Relaxed structures from a DFT study of the 180° domain wall on (21-30) in wurtzite Al0.333Ga0.667N

They can include metastable forms and reference structures, such as a clean host or a free molecule. Learned potentials proposed many of the starting structures, and made any amorphous part.

The alloy with the wall at one place (Al36Ga72N108), relaxed in r2SCAN+rVV10:
216
Lattice="10.2293 0 0 0 8.3361 0 -0.0076 2.9741 27.946" pbc="T T T"
N 2.758 0.228 0.349
N 7.894 0.239 0.395
Al 4.664 0.262 0.383
Al 9.798 0.255 0.377
N 0.162 1.971 0.731
N 5.244 2.003 0.726
Ga 7.24 1.993 0.734
Ga 2.141 1.985 0.753
N 2.788 5.614 1.442
Al 4.698 5.605 1.431
Ga 9.793 5.619 1.444
N 7.81 5.573 1.457
N 0.177 7.416 1.7
Ga 2.114 7.385 1.73
N 5.26 7.382 1.692
Ga 7.205 7.376 1.726
Al 4.677 2.631 2.408
Ga 9.778 2.622 2.426
N 7.835 2.669 2.439
N 2.784 2.599 2.466
N 5.309 4.388 2.734
N 0.195 4.405 2.782
Ga 2.131 4.403 2.774
Al 7.204 4.407 2.78
Ga 4.645 8.002 3.447
N 2.693 8.003 3.494
N 7.852 7.994 3.456
Ga 9.799 8.001 3.458
Al 2.136 1.44 3.812
Ga 7.205 1.446 3.816
N 0.236 1.452 3.815
N 5.258 1.484 3.798
N 2.729 5.049 4.503
Ga 4.675 4.986 4.489
N 7.81 4.956 4.494
Ga 9.77 5.001 4.51
N 0.215 6.79 4.83
Al 2.113 6.798 4.826
N 5.291 6.792 4.816
Ga 7.227 6.787 4.833
N 2.785 2.028 5.482
Al 4.684 2.041 5.513
Ga 9.772 2.036 5.527
N 7.82 2.045 5.559
N 0.169 3.827 5.922
Ga 2.121 3.816 5.868
N 5.318 3.79 5.896
Al 7.223 3.808 5.881
N 2.718 7.374 6.516
Ga 4.666 7.389 6.551
N 7.83 7.429 6.564
Ga 9.782 7.381 6.56
N 5.322 0.861 6.845
N 0.18 0.841 6.906
Ga 2.12 0.845 6.876
Al 7.218 0.85 6.89
N 2.804 4.398 7.583
Al 4.695 4.402 7.579
N 7.865 4.376 7.573
Al 9.766 4.405 7.596
N 0.167 6.146 7.926
Ga 2.121 6.181 7.925
Ga 7.214 6.186 7.926
N 5.258 6.169 7.951
N 2.742 1.439 8.609
Ga 4.689 1.447 8.592
N 7.806 1.462 8.577
Ga 9.761 1.45 8.622
N 5.344 3.251 8.927
Ga 2.099 3.231 8.957
Al 7.243 3.227 8.953
N 0.141 3.269 8.976
Al 4.659 6.779 9.638
N 2.757 6.755 9.675
N 7.855 6.79 9.652
Ga 9.793 6.77 9.66
N 5.264 8.534 9.962
N 0.175 8.575 9.99
Ga 2.119 8.565 9.983
Ga 7.211 8.587 9.979
Ga 4.677 3.824 10.663
N 7.873 3.775 10.661
Al 9.778 3.828 10.683
N 2.727 3.856 10.683
Al 2.101 5.599 11.019
N 5.29 5.634 10.992
Ga 7.231 5.585 11.029
N 0.194 5.573 11.068
N 2.729 9.176 11.713
Ga 4.674 9.181 11.697
N 7.827 9.216 11.708
Ga 9.771 9.175 11.718
Ga 2.093 2.631 12.04
N 5.347 2.632 12.042
Al 7.239 2.637 12.04
N 0.15 2.652 12.027
N 2.724 6.184 12.7
Ga 4.664 6.193 12.743
N 7.891 6.17 12.771
Al 9.785 6.189 12.751
N 0.139 7.95 13.116
Ga 2.087 7.971 13.09
N 5.306 7.982 13.081
Ga 7.238 7.976 13.081
N 7.813 3.256 13.743
N 2.751 3.21 13.766
Ga 4.686 3.228 13.78
Ga 9.761 3.235 13.786
N 0.154 5.025 14.081
Ga 2.132 4.99 14.082
N 5.314 5.013 14.116
Al 7.23 5.005 14.086
N 2.732 8.573 14.791
Ga 4.705 8.606 14.793
N 7.886 8.61 14.775
Al 9.787 8.604 14.782
N 0.151 1.994 15.125
Ga 2.133 2.007 15.129
Ga 7.249 2.029 15.131
N 5.273 2.045 15.18
Ga 0.257 5.621 15.922
N 2.236 5.553 15.939
Al 5.386 5.592 15.913
N 7.3 5.59 15.881
N 4.803 7.32 16.244
N 9.909 7.407 16.226
Ga 2.823 7.332 16.268
Ga 7.926 7.355 16.258
N 2.226 2.668 16.949
Ga 0.243 2.632 16.963
Al 5.384 2.647 16.957
N 7.3 2.607 16.996
Al 2.866 4.391 17.259
N 4.77 4.405 17.256
Ga 7.923 4.404 17.264
N 9.851 4.416 17.274
Ga 5.405 7.986 17.943
Ga 0.271 7.999 17.954
N 2.209 7.989 17.967
N 7.348 8.027 17.968
Ga 2.834 9.785 18.303
N 4.773 9.79 18.263
Al 7.95 9.777 18.306
N 9.843 9.788 18.35
Ga 0.306 4.99 18.999
N 2.258 4.955 18.971
Al 5.366 4.994 18.973
N 7.261 5.004 18.994
Ga 2.849 6.775 19.336
N 4.797 6.756 19.322
Ga 7.94 6.787 19.345
N 9.883 6.777 19.325
N 7.355 10.324 20.017
Al 0.267 10.367 20.03
N 2.165 10.401 20.031
Ga 5.404 10.375 20.006
N 4.723 3.835 20.323
Al 2.819 3.807 20.366
Ga 7.959 3.81 20.357
N 9.914 3.789 20.399
Ga 0.259 7.388 21.058
N 2.201 7.385 21.053
Ga 5.415 7.384 21.051
N 7.37 7.405 21.103
Ga 2.826 9.185 21.397
N 4.767 9.177 21.378
Al 7.956 9.177 21.389
N 9.855 9.204 21.372
Al 0.284 4.404 22.083
N 2.19 4.367 22.072
Ga 5.383 4.403 22.066
N 7.332 4.449 22.078
N 9.855 6.145 22.414
Ga 2.827 6.181 22.433
N 4.766 6.196 22.432
Al 7.956 6.193 22.428
Ga 0.29 9.782 23.109
Ga 5.382 9.776 23.117
N 7.338 9.77 23.071
N 2.242 9.78 23.155
Ga 7.972 3.232 23.444
Al 2.809 3.221 23.455
N 4.708 3.23 23.453
N 9.926 3.264 23.47
N 7.361 6.745 24.133
Ga 0.268 6.773 24.142
N 2.215 6.827 24.158
Ga 5.404 6.788 24.159
Al 2.833 8.58 24.485
N 4.727 8.573 24.491
Ga 7.952 8.566 24.466
N 9.889 8.579 24.487
Al 0.288 3.814 25.182
N 2.189 3.783 25.162
Ga 5.384 3.814 25.181
N 7.325 3.851 25.166
N 9.839 5.546 25.508
Ga 2.835 5.587 25.523
Al 7.946 5.592 25.512
N 4.77 5.609 25.567
Ga 0.301 9.194 26.22
N 2.249 9.199 26.178
Ga 5.371 9.177 26.229
N 7.306 9.179 26.191
Al 2.825 10.956 26.503
N 4.742 10.963 26.547
Ga 7.943 10.955 26.496
N 9.934 10.995 26.53
Ga 0.232 6.211 27.209
N 2.201 6.21 27.223
Al 5.379 6.208 27.235
N 7.288 6.184 27.162
N 4.819 7.941 27.606
Ga 2.832 7.97 27.55
Ga 7.894 7.952 27.552
N 9.868 7.983 27.556
